Relaxed surfaces of CsTa7Ru8Ge2As4Te2 (R-3m)

Miller indices refer to the conventional cell with roughly a = 4.2 Å, c = 89.5 Å. A slab's termination, or an adsorbate's site, needn't be the most stable one. Unless it was free, the lattice is the bulk crystal's, which may come from another functional.

A (0001) slab (8 As, 2 Cs, 4 Ge, 16 Ru, 14 Ta and 4 Te atoms), relaxed in r2SCAN+rVV10:
48
Lattice="4.2284 0 0 0 7.3239 0 0 0 46.5028" pbc="T T F"
Cs 0 0.005 8.418
Te 0 2.456 11.102
Te 2.114 6.094 11.064
Ru 2.114 3.663 12.2
Ru 0 7.321 12.233
Ta 2.114 1.212 13.005
Ta 0 4.892 13.007
As 0 0.002 14.713
As 2.114 3.661 14.697
Ru 2.114 1.224 15.557
Ru 0 4.881 15.554
Ta 0 2.442 16.382
Ta 2.114 6.104 16.383
As 2.114 1.221 18.113
As 0 4.883 18.112
Ru 0 2.442 18.932
Ru 2.114 6.104 18.931
Ta 0 0.001 19.808
Ta 2.114 3.663 19.808
Ge 0 2.441 21.437
Ge 2.114 6.103 21.437
Ru 0 0 22.373
Ru 2.114 3.662 22.373
Ta 2.114 1.221 23.251
Ta 0 4.883 23.251
Ru 0 2.441 24.13
Ru 2.114 6.103 24.13
Ge 0 0 25.066
Ge 2.114 3.662 25.066
Ta 0 2.44 26.695
Ta 2.114 6.103 26.695
Ru 2.114 3.661 27.572
Ru 0 7.323 27.571
As 2.114 1.22 28.39
As 0 4.882 28.391
Ta 2.114 3.661 30.12
Ta 0 7.323 30.121
Ru 2.114 1.217 30.946
Ru 0 4.884 30.948
As 0 2.439 31.789
As 2.114 6.104 31.806
Ta 2.114 1.23 33.498
Ta 0 4.873 33.496
Ru 0 2.444 34.27
Ru 2.114 6.102 34.303
Te 2.114 3.671 35.438
Te 0 7.309 35.4
Cs 0 2.437 38.085
